Relaxed structures from a DFT study of interstitial H in amorphous In-Ga-Zn oxide (In:Ga:Zn = 1:3:2)

They can include metastable forms and reference structures, such as a clean host or a free molecule. Learned potentials proposed many of the starting structures, and made any amorphous part.

A periodic cell (Ga36HIn12O96Zn24, net moment 1 μB), relaxed in r2SCAN:
169
Lattice="12.808 0 0 0 12.808 0 0 0 12.808" pbc="T T T"
O 0.507 2.888 0.218
Ga 1.833 7.836 0.229
O 1.554 9.658 0.211
Ga 4.782 4.784 0.303
O 10.448 1.636 0.498
O 7.874 12.675 0.548
O 10.34 7.758 0.749
In 1.565 0.984 0.807
O 9.93 4.475 0.839
O 4.778 9.54 0.764
Ga 8.116 10.899 0.834
O 5.146 0.345 1.136
O 7.75 2.476 1.146
O 5.108 6.433 1.159
O 12.081 10.631 1.394
O 2.651 11.989 1.379
In 10.943 12.45 1.438
O 5.332 3.534 1.515
Ga 6.838 0.915 1.63
O 7.952 7.043 1.635
Ga 9.92 2.851 1.84
Zn 9.639 6.114 1.843
Ga 0.467 3.563 2.013
O 2.387 7.632 1.982
O 9.506 10.894 2.072
O 0.102 0.256 2.21
O 2.067 2.575 2.176
Zn 0.971 11.201 2.159
In 10.861 9.176 2.258
O 7.059 10.395 2.263
Ga 6.418 6.687 2.491
Ga 4.071 12.416 2.468
Ga 5.392 9.627 2.57
O 11.655 3.015 2.797
O 0.707 5.186 2.752
In 3.905 3.023 2.937
Zn 7.001 3.473 2.909
O 12.352 7.914 2.896
O 10.188 0.709 3.132
Zn 2.452 5.982 3.09
Ga 1.284 8.408 3.243
O 8.913 3 3.448
O 6.982 0.807 3.452
O 5.763 8.074 3.46
O 4.489 10.949 3.458
O 3.806 0.969 3.704
O 3.902 4.977 3.7
O 10.043 5.821 3.712
O 1.337 10.146 3.724
Ga 8.33 10.481 3.701
O 6.901 5.403 3.788
O 9.587 9.118 3.92
In 12.139 1.089 3.989
Ga 8.687 1.075 4.167
In 12.255 6.225 4.177
O 5.582 3.04 4.357
Zn 10.542 3.78 4.508
O 1.61 7.157 4.588
Ga 8.493 5.72 4.819
O 1.066 1.901 4.91
O 8.756 11.978 4.933
O 12.093 11.953 4.931
Zn 5.511 1.189 4.987
Ga 5.183 4.812 5.062
O 7.133 10 5.116
Ga 2.575 0.989 5.194
Ga 0.787 10.991 5.292
Zn 6.159 8.366 5.514
O 4.235 8.872 5.526
O 2.331 11.992 5.469
O 11.235 2.17 5.619
O 12.045 4.728 5.605
O 11.43 7.635 5.643
Ga 9.764 8.405 5.585
In 4.121 10.869 5.663
O 8.271 7.298 5.817
O 9.195 4.441 5.943
Zn 10.525 11.593 5.935
O 8.414 1.593 6
O 5.669 12.329 5.984
Ga 7.307 11.526 6.134
Zn 0.214 3.115 6.191
In 2.949 7.401 6.227
O 3.865 1.447 6.412
O 6.497 4.702 6.383
O 4.175 5.717 6.428
Zn 7.7 3.288 6.62
O 0.568 9.893 6.722
O 9.917 9.891 6.703
Ga 10.051 1.657 6.915
Ga 12.551 8.248 6.912
Zn 10.68 5.017 7.144
O 1.736 3.71 7.269
O 1.104 7.087 7.326
O 10.545 0.016 7.536
O 6.376 7.923 7.493
Ga 4.008 0.263 7.825
H 12.627 2.417 7.797
O 3.742 11.255 7.844
O 9.846 6.59 7.897
Ga 8.035 7.125 7.898
O 7.663 11.292 7.929
Zn 0.98 5.311 8.026
In 5.409 5.08 8.109
O 3.387 8.218 8.131
O 9.952 2.909 8.288
Ga 9.108 10.226 8.322
O 12.027 4.716 8.534
O 7.002 3.037 8.617
O 11.911 8.65 8.606
Ga 2.426 2.806 8.701
Zn 0.269 10.296 8.722
O 2.565 0.975 8.812
Ga 5.057 8.012 8.773
O 5.379 0.605 8.993
O 4.179 3.487 9.024
O 7.303 5.826 9.02
O 8.83 8.587 9.144
Ga 10.515 7.632 9.241
Zn 1.78 7.841 9.197
O 0.041 12.063 9.336
Ga 11.133 12.697 9.293
Zn 6.997 12.369 9.439
Ga 8.574 2.577 9.465
Ga 11.941 3.138 9.47
Ga 3.467 10.342 9.452
Ga 5.548 2.344 9.555
O 10.06 11.131 9.638
O 4.901 6.38 9.734
O 1.565 6.013 9.85
O 1.775 9.67 9.77
O 8.498 0.779 9.923
O 5.044 9.464 9.882
O 1.088 2.972 10.048
O 11.348 1.503 10.243
In 1.623 0.139 10.485
O 11.085 6.791 10.747
Zn 12.736 5.633 10.829
Zn 3.283 5.946 10.771
Ga 6.853 6.146 10.792
O 3.351 11.571 11.005
O 11.437 4.094 11.138
O 8.745 3.161 11.231
Zn 6.455 9.818 11.163
O 6.389 11.708 11.178
O 5.888 1.963 11.316
Ga 10.017 10.486 11.368
O 11.554 9.517 11.54
O 8.595 6.11 11.563
O 6.458 7.848 11.72
In 4.81 0.227 11.757
Zn 2.087 3.212 11.765
Ga 9.752 4.693 11.793
O 6.072 4.793 11.775
In 8.993 0.914 11.925
O 2.868 1.355 11.9
O 3.311 7.578 11.938
Zn 11.807 2.259 12.057
Ga 11.592 7.8 12.21
O 8.446 9.772 12.177
O 10.266 12.05 12.241
O 0.468 12.618 12.181
Zn 6.991 3.213 12.344
O 3.183 4.677 12.251
Zn 0.085 10.722 12.317
O 0.368 6.921 12.431
Zn 8.377 7.732 12.695
Ga 4.899 7.859 12.782
Zn 3.194 10.576 12.762

A periodic cell (Ga36HIn12O96Zn24, net moment 1 μB), relaxed in HSE06:
169
Lattice="12.808 0 0 0 12.808 0 0 0 12.808" pbc="T T T"
Ga 4.893 7.841 0.006
O 0.514 2.863 0.228
O 1.553 9.663 0.223
Ga 1.831 7.851 0.268
Ga 4.862 4.759 0.364
O 10.482 1.635 0.501
O 7.77 12.523 0.565
In 1.546 0.963 0.813
O 7.812 2.255 0.768
O 9.937 4.517 0.788
O 10.339 7.786 0.771
O 4.764 9.523 0.788
Ga 8.121 10.806 0.884
O 5.091 0.361 1.105
O 5.126 6.421 1.194
O 12.073 10.628 1.415
O 2.629 11.985 1.397
In 10.93 12.437 1.449
Ga 6.799 0.909 1.545
O 5.444 3.517 1.597
O 7.94 7.063 1.65
Ga 9.983 2.908 1.769
Zn 9.627 6.128 1.826
Ga 0.489 3.55 2.016
O 2.373 7.631 2.015
O 2.108 2.585 2.137
O 9.513 10.86 2.1
O 0.087 0.255 2.211
Zn 0.96 11.199 2.184
In 10.872 9.174 2.285
O 7.076 10.281 2.305
Ga 6.423 6.699 2.527
Ga 4.061 12.42 2.459
Ga 5.372 9.608 2.591
O 11.656 3.024 2.777
O 0.703 5.165 2.778
In 3.922 3.016 2.945
O 12.352 7.911 2.921
Zn 6.965 3.473 3.033
O 10.188 0.675 3.139
Zn 2.438 5.974 3.124
O 8.867 2.997 3.279
Ga 1.279 8.399 3.279
O 6.953 0.922 3.366
O 4.495 10.961 3.449
O 5.718 8.058 3.492
O 3.8 0.966 3.699
O 3.892 4.956 3.714
O 10.039 5.829 3.69
O 1.311 10.136 3.744
Ga 8.328 10.43 3.731
O 6.901 5.426 3.826
O 9.607 9.101 3.943
In 12.121 1.071 3.986
Ga 8.661 1.063 4.098
In 12.229 6.228 4.175
O 5.532 3.042 4.423
Zn 10.519 3.77 4.473
O 1.608 7.154 4.616
O 1.073 1.898 4.839
Ga 8.507 5.752 4.811
O 8.713 11.966 4.902
O 12.091 11.953 4.943
Zn 5.49 1.184 5.004
Ga 5.144 4.812 5.107
Ga 2.56 0.973 5.174
O 7.152 9.963 5.161
Ga 0.769 10.98 5.31
Zn 6.108 8.378 5.541
O 4.192 8.899 5.53
O 2.311 11.984 5.459
O 11.226 2.17 5.564
O 12.006 4.743 5.58
Ga 9.786 8.413 5.613
O 11.44 7.634 5.662
In 4.099 10.885 5.653
O 8.396 1.604 5.901
O 9.17 4.422 5.871
O 8.316 7.293 5.855
Zn 10.5 11.609 5.915
O 5.667 12.303 5.941
Zn 0.255 3.192 6.035
Ga 7.301 11.511 6.139
In 2.938 7.419 6.247
O 3.825 1.412 6.412
O 6.46 4.685 6.415
O 4.155 5.745 6.444
Zn 7.718 3.298 6.662
O 0.556 9.883 6.735
O 9.934 9.91 6.705
Ga 10.028 1.652 6.831
Ga 12.562 8.23 6.931
Zn 10.615 4.902 7.182
O 1.706 3.676 7.296
O 1.114 7.077 7.35
O 10.526 0.039 7.518
O 6.358 7.898 7.492
Ga 3.986 0.247 7.831
H 0.184 2.452 7.768
O 3.719 11.251 7.834
O 9.827 6.509 7.949
Ga 8.037 7.122 7.898
O 7.694 11.315 7.927
O 9.843 2.919 8.145
In 5.398 5.105 8.121
Zn 0.967 5.306 8.066
O 3.384 8.254 8.133
Ga 9.134 10.243 8.324
O 12.027 4.643 8.506
O 7.031 3.026 8.618
O 11.898 8.626 8.612
Ga 2.462 2.799 8.706
Zn 0.249 10.289 8.733
Ga 5.049 8.003 8.776
O 5.426 0.607 8.888
O 2.592 0.974 8.866
O 4.198 3.485 8.974
O 7.268 5.861 9.037
O 8.851 8.585 9.096
Ga 10.51 7.596 9.238
Zn 1.795 7.837 9.209
O 0.04 12.072 9.324
Ga 11.146 12.742 9.263
Ga 3.458 10.321 9.432
Zn 7.031 12.406 9.441
Ga 5.558 2.326 9.476
Ga 8.622 2.572 9.453
Ga 12.117 3.196 9.57
O 10.067 11.169 9.641
O 4.86 6.382 9.728
O 1.765 9.671 9.769
O 1.576 6.022 9.889
O 5.034 9.458 9.873
O 8.503 0.818 10.038
O 1.183 3.036 10.083
O 11.419 1.567 10.166
In 1.631 0.089 10.497
Zn 3.294 5.917 10.829
Ga 6.871 6.185 10.807
O 11.092 6.798 10.77
Zn 12.786 5.688 10.934
O 3.345 11.557 10.999
O 8.798 3.293 11.136
O 6.333 11.727 11.131
O 11.519 4.135 11.185
Zn 6.424 9.841 11.164
O 5.795 1.991 11.252
Ga 10.001 10.542 11.378
O 8.613 6.177 11.551
O 11.522 9.549 11.551
In 4.789 0.237 11.738
Ga 9.8 4.769 11.739
O 6.431 7.864 11.733
Zn 2.147 3.18 11.833
O 6.093 4.847 11.801
O 2.849 1.311 11.918
Zn 11.805 2.234 12.048
O 3.301 7.551 11.988
In 8.878 0.938 12.071
Zn 7.023 3.238 12.147
Ga 11.566 7.839 12.219
O 8.444 9.768 12.168
O 0.459 12.61 12.175
O 3.261 4.634 12.312
Zn 0.074 10.715 12.342
O 10.218 12.084 12.281
O 0.344 6.972 12.48
Zn 8.367 7.754 12.711
Zn 3.191 10.579 12.772

A periodic cell (Ga36HIn12O96Zn24, charge -1), relaxed in r2SCAN:
169
Lattice="12.808 0 0 0 12.808 0 0 0 12.808" pbc="T T T"
O 0.517 2.891 0.237
Ga 1.831 7.826 0.217
O 1.567 9.656 0.223
Ga 4.78 4.788 0.295
O 10.471 1.641 0.499
O 7.916 12.714 0.503
O 10.358 7.749 0.738
In 1.562 0.988 0.814
O 4.785 9.544 0.756
Ga 8.142 10.936 0.806
O 9.921 4.458 0.857
O 5.179 0.326 1.14
O 7.739 2.507 1.192
O 5.122 6.435 1.155
O 12.092 10.625 1.395
O 2.666 11.993 1.38
In 10.963 12.455 1.432
O 5.314 3.537 1.506
Ga 6.874 0.908 1.623
O 7.972 7.046 1.641
Zn 9.658 6.105 1.842
Ga 9.924 2.83 1.862
Ga 0.468 3.564 2.027
O 2.384 7.618 1.975
O 9.519 10.9 2.062
Zn 0.989 11.191 2.148
O 0.112 0.249 2.22
O 2.062 2.57 2.205
In 10.87 9.169 2.249
O 7.072 10.43 2.236
Ga 6.432 6.692 2.486
Ga 4.088 12.42 2.467
Ga 5.416 9.644 2.554
O 11.661 3.017 2.811
O 0.708 5.179 2.786
In 3.908 3.029 2.939
Zn 7.01 3.474 2.912
O 12.349 7.897 2.905
O 10.178 0.728 3.102
Zn 2.454 5.978 3.098
Ga 1.279 8.396 3.235
O 6.999 0.792 3.448
O 5.783 8.091 3.443
O 8.92 3.009 3.475
O 4.502 10.95 3.453
O 3.815 0.972 3.701
O 3.907 4.98 3.709
O 10.054 5.835 3.717
O 1.341 10.135 3.718
Ga 8.344 10.499 3.681
O 6.904 5.412 3.792
O 9.592 9.128 3.911
In 12.131 1.091 3.992
Ga 8.697 1.092 4.178
In 12.255 6.214 4.212
O 5.591 3.042 4.346
Zn 10.548 3.776 4.548
O 1.619 7.158 4.589
Ga 8.504 5.728 4.819
O 1.056 1.869 4.939
O 12.092 11.943 4.918
O 8.776 11.983 4.926
Zn 5.527 1.193 4.983
Ga 5.202 4.819 5.064
O 7.14 10.015 5.092
Ga 2.584 0.986 5.194
Ga 0.794 10.995 5.28
Zn 6.177 8.374 5.506
O 4.25 8.871 5.521
O 2.346 11.984 5.454
O 11.192 2.147 5.588
O 11.437 7.665 5.635
Ga 9.762 8.413 5.579
O 12.038 4.728 5.664
In 4.139 10.868 5.66
O 8.258 7.316 5.798
Zn 10.534 11.596 5.939
O 8.397 1.581 6.011
O 9.201 4.47 5.957
O 5.682 12.33 5.974
Ga 7.323 11.536 6.122
Zn 0.226 3.093 6.228
In 2.958 7.402 6.227
O 3.884 1.438 6.401
O 6.503 4.678 6.391
O 4.221 5.752 6.423
Zn 7.735 3.292 6.636
O 0.569 9.919 6.725
O 9.906 9.897 6.701
Ga 10.055 1.652 6.921
Ga 12.554 8.273 6.912
Zn 10.68 4.994 7.225
O 1.758 3.722 7.275
O 1.101 7.109 7.314
O 10.512 -0.001 7.545
O 6.387 7.957 7.496
Ga 4.011 0.266 7.826
O 3.756 11.255 7.841
O 9.845 6.628 7.871
Ga 8.032 7.145 7.899
O 7.65 11.292 7.923
H 12.403 2.177 7.951
Zn 0.973 5.309 7.973
In 5.418 5.048 8.121
O 3.39 8.223 8.125
O 9.855 2.948 8.243
Ga 9.104 10.245 8.322
O 6.948 3.077 8.65
O 11.904 8.682 8.6
Ga 2.404 2.814 8.692
O 12.029 4.775 8.655
Zn 0.278 10.317 8.73
O 2.572 0.976 8.799
Ga 5.058 8.003 8.769
O 5.372 0.609 9.004
O 7.311 5.846 9.021
O 4.158 3.491 9.053
Ga 10.508 7.661 9.226
Zn 1.783 7.834 9.194
O 8.823 8.609 9.15
Ga 11.991 3.01 9.315
O 0.042 12.082 9.347
Ga 11.133 12.709 9.297
Zn 6.978 12.362 9.441
Ga 8.534 2.596 9.467
Ga 3.469 10.348 9.454
Ga 5.517 2.345 9.587
O 10.054 11.138 9.645
O 4.9 6.373 9.729
O 1.567 6.011 9.824
O 1.779 9.667 9.763
O 8.442 0.794 9.899
O 5.039 9.454 9.885
O 1.092 2.881 10.085
O 11.209 1.48 10.307
In 1.615 0.199 10.487
Zn 12.633 5.58 10.617
O 11.056 6.814 10.73
Zn 3.264 5.946 10.759
Ga 6.859 6.139 10.797
O 3.348 11.577 11.001
O 11.394 4.077 11.125
O 8.713 3.15 11.244
Zn 6.457 9.805 11.161
O 6.381 11.69 11.182
O 5.856 1.964 11.344
Ga 10.034 10.461 11.362
O 11.575 9.505 11.536
O 8.591 6.093 11.581
O 6.466 7.844 11.721
In 4.809 0.216 11.771
Zn 2.085 3.225 11.771
Ga 9.746 4.669 11.804
O 6.073 4.784 11.772
In 9.1 0.915 11.854
O 2.879 1.361 11.927
O 3.319 7.579 11.934
Zn 11.801 2.35 12.041
Ga 11.619 7.776 12.196
O 8.458 9.766 12.175
O 0.491 12.604 12.188
O 3.177 4.69 12.254
Zn 0.098 10.714 12.311
O 10.284 12.015 12.252
Zn 6.983 3.193 12.363
O 0.387 6.913 12.398
Zn 8.396 7.726 12.696
Ga 4.903 7.86 12.779
Zn 3.197 10.581 12.752

A periodic cell (Ga36HIn12O96Zn24, charge -1), relaxed in HSE06:
169
Lattice="12.808 0 0 0 12.808 0 0 0 12.808" pbc="T T T"
O 0.516 2.869 0.224
Ga 1.818 7.836 0.246
O 1.57 9.663 0.245
Ga 4.772 4.813 0.292
O 10.463 1.661 0.505
O 7.864 12.66 0.528
In 1.535 0.976 0.794
O 10.348 7.758 0.753
O 4.783 9.549 0.765
Ga 8.144 10.898 0.836
O 9.79 4.463 0.941
O 5.149 0.312 1.129
O 7.683 2.447 1.155
O 5.128 6.447 1.161
O 12.076 10.623 1.402
O 2.644 12 1.382
In 10.956 12.45 1.437
O 5.296 3.558 1.494
Ga 6.835 0.874 1.635
O 7.951 7.092 1.669
Ga 9.948 2.833 1.886
Zn 9.626 6.137 1.887
Ga 0.472 3.555 2.013
O 2.356 7.608 2.001
O 9.521 10.886 2.074
Zn 0.979 11.181 2.141
O 0.094 0.248 2.206
O 2.064 2.563 2.176
In 10.871 9.166 2.255
O 7.077 10.394 2.258
Ga 6.42 6.706 2.509
Ga 4.06 12.418 2.461
Ga 5.405 9.643 2.561
O 11.669 3.011 2.804
O 0.685 5.156 2.812
In 3.9 3.025 2.913
Zn 7.004 3.462 2.89
O 12.325 7.89 2.939
O 10.177 0.719 3.095
Zn 2.426 5.967 3.127
Ga 1.256 8.383 3.256
O 6.99 0.767 3.449
O 4.497 10.957 3.446
O 8.901 2.984 3.458
O 5.749 8.093 3.458
O 3.803 0.972 3.686
O 3.873 4.946 3.721
O 1.317 10.126 3.713
Ga 8.34 10.475 3.699
O 6.894 5.423 3.814
O 10.042 5.826 3.75
O 9.594 9.115 3.912
In 12.13 1.09 3.979
Ga 8.689 1.081 4.162
In 12.234 6.201 4.231
O 5.579 3.032 4.299
Zn 10.517 3.766 4.575
O 1.601 7.154 4.61
Ga 8.495 5.724 4.845
O 1.064 1.866 4.909
O 8.768 11.966 4.916
O 12.101 11.955 4.915
Zn 5.522 1.189 4.959
Ga 5.193 4.795 5.05
O 7.142 10.004 5.115
Ga 2.583 0.978 5.177
Ga 0.792 10.996 5.267
O 2.342 11.981 5.438
Zn 6.132 8.391 5.525
O 4.211 8.894 5.526
O 11.186 2.131 5.555
O 11.437 7.656 5.649
Ga 9.771 8.409 5.579
In 4.127 10.879 5.649
O 12.02 4.721 5.685
O 8.285 7.305 5.834
Zn 10.536 11.598 5.922
O 8.395 1.56 5.987
O 9.171 4.455 5.968
O 5.673 12.319 5.961
Ga 7.32 11.538 6.121
Zn 0.29 3.142 6.156
In 2.945 7.411 6.231
O 3.872 1.432 6.385
O 6.435 4.577 6.41
O 4.245 5.803 6.386
Zn 7.751 3.27 6.714
O 0.573 9.917 6.705
O 9.925 9.9 6.686
Ga 10.052 1.624 6.878
Ga 12.562 8.274 6.905
O 1.79 3.748 7.285
Zn 10.65 4.915 7.296
O 1.093 7.1 7.32
O 6.37 7.939 7.494
O 10.519 12.802 7.542
Ga 4.068 0.258 7.8
H 12.529 2.063 7.812
O 3.772 11.259 7.83
O 9.843 6.574 7.92
Ga 8.039 7.154 7.904
O 7.688 11.317 7.912
Zn 0.975 5.31 8.03
In 5.392 5.104 8.096
O 3.376 8.226 8.12
O 9.875 2.922 8.183
Ga 9.137 10.269 8.304
Ga 2.503 2.797 8.639
O 11.901 8.706 8.576
O 7.076 3.055 8.684
O 12.054 4.661 8.703
Zn 0.285 10.349 8.698
O 2.658 0.967 8.816
Ga 5.041 8.006 8.764
O 5.473 0.635 8.895
O 4.239 3.481 8.99
O 7.269 5.879 9.023
O 8.832 8.622 9.092
Ga 12.22 2.878 9.176
Ga 10.512 7.683 9.203
Zn 1.762 7.858 9.185
O 0.053 12.117 9.322
Ga 11.137 12.734 9.297
Ga 3.473 10.36 9.44
Zn 7.041 12.398 9.442
Ga 5.6 2.345 9.529
Ga 8.655 2.576 9.503
O 10.078 11.145 9.647
O 4.856 6.381 9.714
O 1.78 9.698 9.741
O 1.522 6.048 9.856
O 5.029 9.456 9.872
O 8.548 0.781 9.965
O 1.185 2.865 10.035
O 11.327 1.555 10.228
In 1.643 0.19 10.472
Zn 12.584 5.577 10.652
O 11.059 6.882 10.713
Zn 3.228 5.974 10.775
Ga 6.852 6.151 10.803
O 3.366 11.582 10.995
Zn 6.442 9.825 11.144
O 6.366 11.713 11.148
O 5.856 1.946 11.295
O 8.726 3.147 11.277
O 11.369 4.211 11.328
Ga 10.028 10.504 11.376
O 8.572 6.114 11.596
O 11.549 9.533 11.564
O 6.446 7.857 11.717
In 4.807 0.226 11.766
Zn 2.103 3.201 11.782
O 6.065 4.802 11.776
O 2.88 1.343 11.932
Ga 9.699 4.69 11.892
In 9.015 0.935 11.964
Zn 11.748 2.435 12.017
O 3.308 7.584 11.969
O 3.181 4.687 12.242
Ga 11.6 7.798 12.2
O 8.456 9.782 12.174
O 0.524 12.579 12.159
Zn 6.944 3.189 12.343
Zn 0.101 10.705 12.316
O 10.261 12.057 12.267
O 0.364 6.953 12.438
Zn 8.381 7.738 12.711
Ga 4.899 7.87 12.789
Zn 3.189 10.592 12.754

A periodic cell (Ga36HIn12O96Zn24, charge +1), relaxed in r2SCAN:
169
Lattice="12.808 0 0 0 12.808 0 0 0 12.808" pbc="T T T"
O 0.496 2.852 0.198
O 1.503 9.673 0.168
Ga 1.831 7.87 0.266
Zn 3.166 10.547 0.325
Ga 4.84 4.747 0.359
O 7.747 12.565 0.501
O 10.497 1.645 0.555
O 9.956 4.559 0.79
O 10.327 7.861 0.764
O 4.762 9.494 0.819
In 1.627 1.026 0.897
O 7.858 2.308 0.865
Ga 8.092 10.842 0.854
O 5.091 0.366 1.16
O 5.095 6.412 1.198
O 12.097 10.728 1.492
O 2.596 12.025 1.547
In 10.891 12.491 1.525
Ga 6.815 0.93 1.557
O 5.464 3.539 1.606
O 7.917 7.085 1.62
Ga 10.01 2.969 1.773
Zn 9.634 6.19 1.782
Ga 0.49 3.61 1.969
O 2.445 7.713 2.005
O 2.14 2.679 2.145
O 9.487 10.911 2.086
O 0.102 0.36 2.27
In 10.875 9.228 2.297
O 7.072 10.305 2.291
Zn 0.886 11.349 2.413
Ga 6.415 6.691 2.518
Ga 4.082 12.49 2.544
Ga 5.404 9.587 2.601
O 0.754 5.243 2.684
O 11.68 3.084 2.798
O 12.407 7.988 2.864
In 3.948 3.098 3.002
Zn 7.023 3.496 3.004
Zn 2.498 6.015 3.071
O 10.246 0.682 3.258
O 8.911 3.025 3.303
Ga 1.328 8.46 3.273
O 6.973 0.903 3.378
O 4.513 10.96 3.421
O 5.726 8.046 3.517
O 10.095 5.942 3.628
Ga 8.309 10.466 3.736
O 3.84 1.044 3.76
O 3.96 5.054 3.752
O 6.943 5.459 3.842
O 1.379 10.173 3.828
O 9.603 9.15 3.951
Ga 8.675 1.092 4.109
In 12.171 1.139 4.082
In 12.274 6.288 4.113
O 5.608 3.097 4.424
Zn 10.611 3.8 4.463
O 1.621 7.166 4.586
Ga 8.59 5.821 4.754
O 1.112 1.985 4.917
O 8.726 11.967 4.928
O 12.148 11.973 4.998
Zn 5.563 1.274 5.054
Ga 5.272 4.867 5.13
O 7.071 10.015 5.136
Ga 2.605 1.069 5.249
Ga 0.838 11.023 5.406
O 2.362 12.065 5.439
O 12.065 4.825 5.537
Zn 6.103 8.377 5.544
In 4.155 10.905 5.527
O 11.531 7.735 5.629
Ga 9.856 8.466 5.616
O 4.178 8.887 5.574
O 11.284 2.24 5.678
O 9.274 4.489 5.794
O 8.398 1.604 5.895
O 8.414 7.319 5.864
Zn 10.513 11.637 5.904
O 5.683 12.389 5.962
Zn 0.302 3.303 6.128
Ga 7.297 11.548 6.149
In 2.968 7.309 6.199
O 3.894 1.508 6.476
O 6.584 4.681 6.458
O 4.279 5.732 6.498
Zn 7.881 3.353 6.626
O 9.963 9.95 6.729
O 0.695 9.899 6.826
Ga 10.02 1.661 6.857
Ga 12.649 8.251 6.935
Zn 10.684 4.918 7.132
O 1.814 3.717 7.278
O 1.145 7.024 7.38
O 6.434 7.873 7.434
O 10.533 0.051 7.534
O 3.8 11.239 7.641
Ga 4.039 0.242 7.812
Ga 8.114 7.087 7.859
O 7.647 11.323 7.95
O 9.933 6.478 7.974
O 9.508 2.962 8.059
Zn 0.951 5.233 8.094
O 3.437 8.14 8.135
O 12.101 4.168 8.242
In 5.488 4.895 8.195
Ga 9.09 10.248 8.322
Ga 2.434 2.724 8.632
O 12.005 8.622 8.645
Ga 5.175 7.818 8.749
O 2.531 0.876 8.752
O 6.792 3.106 8.802
Ga 3.523 9.915 8.816
Zn 0.262 10.304 8.815
O 7.313 5.895 9.05
O 5.302 0.555 9.097
O 8.877 8.566 9.06
O 4.077 3.449 9.162
Ga 10.552 7.639 9.239
Zn 1.74 7.774 9.243
Ga 11.086 12.712 9.291
O 12.799 12.053 9.447
Ga 8.44 2.589 9.48
Zn 6.966 12.362 9.497
Ga 5.415 2.293 9.704
Ga 12.088 3.155 9.728
O 4.875 6.272 9.729
O 5.088 9.407 9.688
O 1.918 9.681 9.699
O 10.018 11.163 9.652
O 1.524 5.961 9.917
O 8.393 0.819 10.038
O 1.135 2.75 10.098
O 11.291 1.534 10.217
In 1.56 0.262 10.491
Zn 3.296 5.869 10.805
Ga 6.911 6.165 10.825
O 11.124 6.89 10.787
H 2.721 10.698 10.85
O 11.522 4.24 11.136
Zn 12.781 5.725 11.052
Zn 6.338 9.773 11.12
O 8.785 3.265 11.172
O 6.217 11.637 11.164
O 3.037 11.522 11.306
O 5.807 1.952 11.445
Ga 10.007 10.577 11.404
O 8.635 6.182 11.576
O 11.576 9.646 11.587
Ga 9.81 4.754 11.743
O 6.407 7.862 11.715
In 4.77 0.179 11.822
Zn 2.125 3.181 11.811
O 6.089 4.835 11.802
O 2.889 1.305 11.932
O 3.282 7.533 11.954
In 8.908 1.015 12.056
Zn 11.978 1.691 12.115
O 0.362 0.005 12.229
Ga 11.587 7.926 12.237
O 8.447 9.789 12.155
Zn 7.029 3.267 12.261
O 3.232 4.623 12.31
O 10.259 12.144 12.272
Zn 0.066 10.856 12.44
O 0.33 6.989 12.538
Zn 8.379 7.798 12.694
Ga 4.867 7.817 12.806
